Relaxed structures: Fm-3m Rb2O(100) on Cmc21 Rb2S3(010)

5 cells of Rb2O(100) on 2 of Rb2S3(010), with [031] along [10-1]; the film is strained by +1.9% and −0.4% in the plane and +0.0% along its normal. The learned potential PET-MAD placed the film on the substrate, for up to three pairs of terminations. DFT then relaxed up to 6 Å on each side of the interface, with the rest of the substrate held and the rest of the film rigid, and the same atoms of each slab alone.

The interface (30 O, 92 Rb and 48 S atoms), relaxed in r2SCAN+rVV10:
170
Lattice="7.4633 7.6384 0 -7.4633 7.6384 0 0 0 53.76" pbc="T T F"
Rb -0.008 7.507 6.988
Rb -0.008 15.145 6.988
Rb -3.736 9.939 7.17
Rb 3.727 9.939 7.17
S -2.056 5.086 7.718
S 2.06 5.098 7.71
S -2.056 12.724 7.718
S 2.06 12.736 7.71
S -3.727 6.262 8.143
S 3.736 6.262 8.143
S -0.003 2.425 9.092
S -0.003 10.064 9.092
S -5.78 8.902 9.539
S -1.691 8.905 9.537
S 1.684 8.902 9.539
S 5.772 8.905 9.537
Rb 0.003 5.9 10.197
Rb 0.003 13.539 10.197
Rb -3.735 3.905 10.505
Rb 3.728 3.905 10.505
Rb -3.732 7.658 11.999
Rb 3.732 7.658 11.999
Rb 0 2.132 12.342
Rb 0 9.77 12.342
S -1.67 5.072 12.938
S 1.67 5.072 12.938
S -1.67 12.71 12.938
S 1.67 12.71 12.938
S 0 6.236 13.391
S 0 13.875 13.391
S -3.732 10.056 14.307
S 3.732 10.056 14.307
S -5.401 8.891 14.761
S -2.062 8.891 14.761
S 2.062 8.891 14.761
S 5.401 8.891 14.761
Rb -3.732 5.951 15.357
Rb 3.732 5.951 15.357
Rb 0 3.839 15.7
Rb 0 11.478 15.7
Rb 0 0.02 17.183
Rb 0 7.658 17.183
Rb -3.732 9.77 17.526
Rb 3.732 9.77 17.526
S -2.062 5.072 18.122
S 2.062 5.072 18.122
S -2.062 12.71 18.122
S 2.062 12.71 18.122
S -3.732 6.236 18.576
S 3.732 6.236 18.576
S 0 2.417 19.492
S 0 10.056 19.492
S -5.793 8.891 19.945
S -1.67 8.891 19.945
S 1.67 8.891 19.945
S 5.793 8.891 19.945
Rb 0 5.951 20.541
Rb 0 13.589 20.541
Rb -3.732 3.839 20.884
Rb 3.732 3.839 20.884
Rb 3.671 7.515 22.247
Rb -3.727 7.568 22.381
Rb 0.056 9.95 22.629
Rb -0.153 2.225 22.735
S -1.662 12.696 23.069
S 1.61 5.076 23.286
S 1.707 12.735 23.623
S -0.039 6.255 23.794
S -0.067 13.841 23.774
S -1.725 5.013 23.963
S -3.817 10.251 24.341
S 3.521 9.812 24.597
S 1.864 8.571 24.816
S -2.106 9.164 24.821
S 5.202 8.613 24.949
S -5.436 9.091 24.966
Rb 4.712 5.345 25.986
Rb -3.811 6.511 26.165
Rb 0.906 4.332 26.364
Rb 0.72 11.199 26.589
Rb 0.029 0.034 26.962
Rb -0.479 7.534 27.047
Rb -2.383 3.277 27.276
Rb -3.539 9.988 27.518
Rb 3.205 8.053 27.583
O -1.756 12.149 28.45
O 1.241 6.103 28.566
O -3.095 7.573 28.65
O 2.652 10.55 28.664
O -0.551 1.686 28.815
Rb 3.435 5.244 30.102
Rb -4.065 5.322 30.118
Rb 0.44 11.491 30.112
Rb 0.441 3.788 30.193
Rb 6.328 6.851 30.192
Rb -5.54 8.381 30.192
Rb -1.057 6.712 30.283
Rb 1.798 8.371 30.394
Rb -2.384 9.836 30.408
Rb 4.816 9.892 30.428
O 2.72 2.945 31.863
O 4.124 7.537 31.925
O 1.165 13.738 31.852
O -1.824 4.537 31.968
O -0.313 9.101 32.004
Rb 0.429 3.75 33.592
Rb -4.049 5.278 33.592
Rb 3.414 5.278 33.592
Rb -1.064 6.806 33.592
Rb 6.399 6.806 33.592
Rb -5.542 8.333 33.592
Rb 1.921 8.333 33.592
Rb -2.557 9.861 33.592
Rb 4.907 9.861 33.592
Rb 0.429 11.389 33.592
O -0.318 1.459 35.268
O 1.175 6.042 35.268
O -3.303 7.569 35.268
O 2.668 10.625 35.268
O -1.81 12.152 35.268
Rb 0.429 3.75 36.944
Rb -4.049 5.278 36.944
Rb 3.414 5.278 36.944
Rb -1.064 6.806 36.944
Rb 6.399 6.806 36.944
Rb -5.542 8.333 36.944
Rb 1.921 8.333 36.944
Rb -2.557 9.861 36.944
Rb 4.907 9.861 36.944
Rb 0.429 11.389 36.944
O 2.668 2.986 38.619
O -1.81 4.514 38.619
O 4.16 7.569 38.619
O -0.318 9.097 38.619
O 1.175 13.68 38.619
Rb 0.429 3.75 40.295
Rb -4.049 5.278 40.295
Rb 3.414 5.278 40.295
Rb -1.064 6.806 40.295
Rb 6.399 6.806 40.295
Rb -5.542 8.333 40.295
Rb 1.921 8.333 40.295
Rb -2.557 9.861 40.295
Rb 4.907 9.861 40.295
Rb 0.429 11.389 40.295
O -0.321 1.461 41.942
O 1.171 6.044 41.942
O -3.306 7.572 41.942
O 2.664 10.627 41.942
O -1.814 12.155 41.942
Rb 0.424 3.753 43.469
Rb -4.054 5.281 43.469
Rb 6.395 6.808 43.469
Rb 1.917 8.336 43.469
Rb -2.561 9.864 43.469
Rb 3.41 5.281 43.921
Rb -1.068 6.809 43.921
Rb -5.546 8.336 43.921
Rb 4.902 9.864 43.921
Rb 0.424 11.392 43.921
O 2.66 2.993 45.275
O -1.817 4.521 45.275
O 4.153 7.576 45.275
O -0.325 9.104 45.275
O 1.168 13.687 45.275
Rb 0.444 3.767 46.767
Rb -4.034 5.294 46.767
Rb 6.415 6.822 46.767
Rb 1.937 8.35 46.767
Rb -2.541 9.877 46.767

The strained slab of Fm-3m Rb2O(100) alone (30 O and 60 Rb atoms), relaxed in r2SCAN+rVV10:
90
Lattice="7.4633 7.6384 0 -7.4633 7.6384 0 0 0 33.6" pbc="T T F"
Rb 3.439 5.288 7.017
Rb -1.038 6.816 7.017
Rb -5.516 8.344 7.017
Rb 4.932 9.871 7.017
Rb 0.454 11.399 7.017
O -0.298 1.464 8.448
O 1.194 6.047 8.448
O -3.284 7.575 8.448
O 2.687 10.63 8.448
O -1.791 12.158 8.448
Rb 0.447 3.754 9.826
Rb -4.03 5.282 9.826
Rb 6.418 6.81 9.826
Rb 1.94 8.337 9.826
Rb -2.538 9.865 9.826
Rb 3.431 5.281 10.277
Rb -1.047 6.809 10.277
Rb -5.525 8.336 10.277
Rb 4.924 9.864 10.277
Rb 0.446 11.392 10.277
O 2.69 2.987 11.778
O -1.788 4.515 11.778
O 4.182 7.57 11.778
O -0.296 9.098 11.778
O 1.197 13.681 11.778
Rb 0.454 3.748 13.451
Rb -4.024 5.276 13.451
Rb 3.439 5.276 13.451
Rb -1.039 6.803 13.451
Rb 6.424 6.803 13.451
Rb -5.517 8.331 13.451
Rb 1.946 8.331 13.451
Rb -2.532 9.859 13.451
Rb 4.932 9.859 13.451
Rb 0.454 11.387 13.451
O -0.293 1.457 15.126
O 1.2 6.04 15.126
O -3.278 7.567 15.126
O 2.693 10.623 15.126
O -1.785 12.15 15.126
Rb 0.454 3.748 16.802
Rb -4.024 5.276 16.802
Rb 3.439 5.276 16.802
Rb -1.039 6.803 16.802
Rb 6.424 6.803 16.802
Rb -5.517 8.331 16.802
Rb 1.946 8.331 16.802
Rb -2.532 9.859 16.802
Rb 4.932 9.859 16.802
Rb 0.454 11.387 16.802
O 2.693 2.984 18.478
O -1.785 4.512 18.478
O 4.185 7.567 18.478
O -0.293 9.095 18.478
O 1.2 13.678 18.478
Rb 0.454 3.748 20.154
Rb -4.024 5.276 20.154
Rb 3.439 5.276 20.154
Rb -1.039 6.803 20.154
Rb 6.424 6.803 20.154
Rb -5.517 8.331 20.154
Rb 1.946 8.331 20.154
Rb -2.532 9.859 20.154
Rb 4.932 9.859 20.154
Rb 0.454 11.387 20.154
O -0.296 1.459 21.8
O 1.196 6.042 21.8
O -3.282 7.57 21.8
O 2.689 10.625 21.8
O -1.789 12.153 21.8
Rb 0.449 3.751 23.328
Rb -4.029 5.279 23.328
Rb 6.42 6.806 23.328
Rb 1.942 8.334 23.328
Rb -2.536 9.862 23.328
Rb 3.435 5.279 23.779
Rb -1.043 6.806 23.779
Rb -5.521 8.334 23.779
Rb 4.927 9.862 23.779
Rb 0.449 11.389 23.779
O 2.685 2.991 25.133
O -1.793 4.518 25.133
O 4.178 7.574 25.133
O -0.3 9.101 25.133
O 1.193 13.685 25.133
Rb 0.469 3.764 26.625
Rb -4.009 5.292 26.625
Rb 6.44 6.82 26.625
Rb 1.962 8.348 26.625
Rb -2.516 9.875 26.625

The interface (30 O, 92 Rb and 48 S atoms), relaxed in r2SCAN+rVV10:
170
Lattice="7.4633 7.6384 0 -7.4633 7.6384 0 0 0 56" pbc="T T F"
S 0.025 2.204 6.977
S 0.026 9.842 6.977
S -5.749 8.766 7.538
S -1.701 8.818 7.513
S 1.715 8.766 7.538
S 5.762 8.818 7.513
Rb -0.013 5.984 7.82
Rb -0.013 13.622 7.82
Rb -3.751 11.184 8.464
Rb 3.713 11.184 8.464
Rb -3.722 7.635 9.924
Rb 3.741 7.635 9.924
Rb 0.004 2.088 10.182
Rb 0.004 9.726 10.182
S -1.687 5.039 10.656
S 1.682 5.052 10.657
S -1.687 12.677 10.656
S 1.682 12.69 10.657
S -0.008 6.196 11.111
S -0.008 13.835 11.111
S -3.732 10.056 12.128
S 3.732 10.056 12.128
S -5.401 8.891 12.581
S -2.062 8.891 12.581
S 2.062 8.891 12.581
S 5.401 8.891 12.581
Rb -3.732 5.951 13.177
Rb 3.732 5.951 13.177
Rb 0 3.839 13.521
Rb 0 11.478 13.521
Rb 0 0.02 15.003
Rb 0 7.658 15.003
Rb -3.732 9.77 15.347
Rb 3.732 9.77 15.347
S -2.062 5.072 15.943
S 2.062 5.072 15.943
S -2.062 12.71 15.943
S 2.062 12.71 15.943
S -3.732 6.236 16.396
S 3.732 6.236 16.396
S 0 2.417 17.312
S 0 10.056 17.312
S -5.793 8.891 17.766
S -1.67 8.891 17.766
S 1.67 8.891 17.766
S 5.793 8.891 17.766
Rb 0 5.951 18.362
Rb 0 13.589 18.362
Rb -3.732 3.839 18.705
Rb 3.732 3.839 18.705
Rb -3.732 7.658 20.188
Rb 3.732 7.658 20.188
Rb 0 2.132 20.531
Rb 0 9.77 20.531
S -1.67 5.072 21.127
S 1.67 5.072 21.127
S -1.67 12.71 21.127
S 1.67 12.71 21.127
S -0.001 6.26 21.576
S -0.001 13.899 21.579
S 3.713 10.049 22.57
S -3.742 10.056 22.552
S -5.426 8.88 23.037
S -2.028 8.931 23.043
S 2.012 8.891 23.044
S 5.421 8.913 23.054
Rb -3.724 5.911 23.512
Rb 3.747 5.942 23.524
Rb 0.058 3.806 23.755
Rb 0.029 11.484 23.784
Rb -0.053 7.308 25.027
Rb -0.012 15.018 25.113
Rb 3.642 9.83 25.829
Rb -3.722 9.87 25.787
S -1.911 4.845 26.193
S 2.061 5.142 26.335
S -1.948 12.665 26.293
S 2.067 12.753 26.358
S -3.535 6.081 26.666
S 3.832 6.223 26.7
Rb -0.638 5.554 29.335
Rb 0.756 10.683 29.324
Rb 3.773 4.347 29.405
Rb -5.169 6.895 29.448
Rb 5.257 8.552 29.377
O 3.061 9.571 30.804
O 0.022 0.348 30.903
O -1.396 11.119 30.95
O 1.562 4.96 31.008
O -2.924 6.475 30.99
Rb 0.809 2.655 32.222
Rb -3.643 4.181 32.243
Rb 2.294 7.286 32.198
Rb -2.153 8.798 32.198
Rb -0.681 13.378 32.313
Rb -0.675 5.746 32.641
Rb 5.285 8.798 32.639
Rb 0.831 10.306 32.617
Rb 3.796 4.197 32.66
Rb -5.142 7.289 32.663
O -1.424 3.427 34.2
O 4.561 6.515 34.2
O 0.091 8.043 34.2
O -4.401 9.552 34.214
O 1.575 12.61 34.193
Rb 0.829 2.683 35.833
Rb -3.649 4.211 35.833
Rb 3.814 4.21 35.833
Rb -0.664 5.738 35.833
Rb -5.142 7.266 35.833
Rb 2.321 7.266 35.833
Rb -2.156 8.794 35.833
Rb 5.307 8.794 35.833
Rb 0.829 10.321 35.833
Rb -0.664 13.377 35.833
O 0.082 0.391 37.509
O 1.575 4.974 37.509
O -2.903 6.502 37.509
O 3.068 9.557 37.509
O -1.41 11.085 37.509
Rb 0.829 2.683 39.184
Rb -3.649 4.211 39.184
Rb 3.814 4.21 39.184
Rb -0.664 5.738 39.184
Rb -5.142 7.266 39.184
Rb 2.321 7.266 39.184
Rb -2.156 8.794 39.184
Rb 5.307 8.794 39.184
Rb 0.829 10.321 39.184
Rb -0.664 13.377 39.184
O -1.41 3.447 40.86
O 4.56 6.502 40.86
O 0.083 8.03 40.86
O -4.395 9.557 40.86
O 1.575 12.613 40.86
Rb 0.829 2.683 42.536
Rb -3.649 4.211 42.536
Rb 3.814 4.21 42.536
Rb -0.664 5.738 42.536
Rb -5.142 7.266 42.536
Rb 2.321 7.266 42.536
Rb -2.156 8.794 42.536
Rb 5.307 8.794 42.536
Rb 0.829 10.321 42.536
Rb -0.664 13.377 42.536
O 0.079 0.394 44.183
O 1.571 4.977 44.183
O -2.906 6.505 44.183
O 3.064 9.56 44.183
O -1.414 11.088 44.183
Rb 0.824 2.686 45.71
Rb -3.654 4.213 45.71
Rb 2.317 7.269 45.71
Rb -2.161 8.796 45.71
Rb -0.668 13.379 45.71
Rb 3.81 4.213 46.161
Rb -0.668 5.741 46.161
Rb -5.146 7.269 46.161
Rb 5.302 8.796 46.161
Rb 0.824 10.324 46.161
O -1.417 3.453 47.516
O 4.553 6.509 47.516
O 0.075 8.036 47.516
O -4.403 9.564 47.516
O 1.568 12.619 47.516
Rb 0.844 2.699 49.008
Rb -3.634 4.227 49.008
Rb 2.337 7.282 49.008
Rb -2.141 8.81 49.008
Rb -0.648 13.393 49.008
